Relaxed point defects in STe5Cd6 (P31m)

Each is one defect in a periodic cell, named by the atoms that it adds and removes. Nearby atoms may have rearranged, and its site needn't be the most stable one. Unless it was free, the lattice is the bulk crystal's, which may come from another functional.

One Cd vacancy (Cd35S6Te30), relaxed in r2SCAN+rVV10:
71
Lattice="-11.7423 -6.7794 0 11.7423 -6.7794 0 -23.4845 0 14.8364" pbc="T T T"
Te -3.887 -11.31 0.014
Te 3.91 -11.27 0.014
Te 0 -9.039 -0.001
S -11.748 -6.755 0.04
S -3.89 -6.787 0.04
S 3.896 -6.796 0.04
Te -0.023 -4.538 0.014
Cd -5.121 -8.887 0.864
Cd -9.313 -6.771 0.864
Cd 6.326 -6.777 0.86
Cd -5.122 -4.691 0.86
Cd 2.692 -4.68 0.864
Cd -1.204 -2.09 0.86
Cd -1.194 -11.447 0.995
Cd 2.682 -8.869 0.995
Cd -1.488 -6.801 0.995
Te -9.109 -11.364 3.696
Te -12.995 -8.963 3.699
Te -5.174 -8.986 3.696
Te -17.054 -6.772 3.699
Te -9.201 -6.768 3.696
Te -5.179 -4.603 3.699
Te -1.203 -7.039 3.779
Te -12.873 -4.302 3.779
Te -9.409 -2.218 3.779
Cd -3.808 -11.306 4.569
Cd -7.828 -9.039 4.627
Cd -0.059 -4.608 4.569
Cd -7.875 -4.424 4.569
Cd -3.914 -2.26 4.595
Cd 3.831 -6.885 4.85
Cd -3.782 -6.799 4.85
Cd -11.792 -6.655 4.85
Te -11.742 -2.26 7.106
Te -11.767 -11.302 7.406
Te -15.656 -9.039 7.422
Te -7.828 -9.039 7.44
S -19.594 -6.803 7.409
S -3.882 -6.788 7.409
S -11.751 -6.747 7.409
Te -15.642 -4.539 7.406
Te -7.819 -4.497 7.406
Cd -20.92 -8.876 8.228
Cd -5.094 -8.884 8.244
Cd -9.33 -6.749 8.244
Cd -20.803 -4.706 8.244
Cd -12.883 -4.563 8.228
Cd -13.166 -0.121 8.228
Cd -12.939 -8.85 8.263
Cd -17.179 -6.78 8.263
Cd -5.109 -4.708 8.263
Te -16.92 -11.377 11.106
Te -20.851 -8.981 11.074
Te -13 -8.965 11.106
Te -24.852 -6.787 11.074
Te -17.049 -6.776 11.106
Te -9.213 -6.773 11.093
Te -20.841 -4.592 11.093
Te -13.009 -4.57 11.074
Te -16.915 -2.194 11.093
Cd -19.575 -11.293 12.021
Cd -23.485 -9.039 12.033
Cd -15.656 -9.039 12.005
Cd -23.488 -4.526 12.021
Cd -15.649 -4.519 12.021
Cd -19.57 -2.26 11.995
Cd -27.371 -6.789 12.33
Cd -19.593 -6.799 12.33
Cd -11.748 -6.751 12.33
Te -15.656 -9.039 14.834
Te -19.57 -2.26 14.825
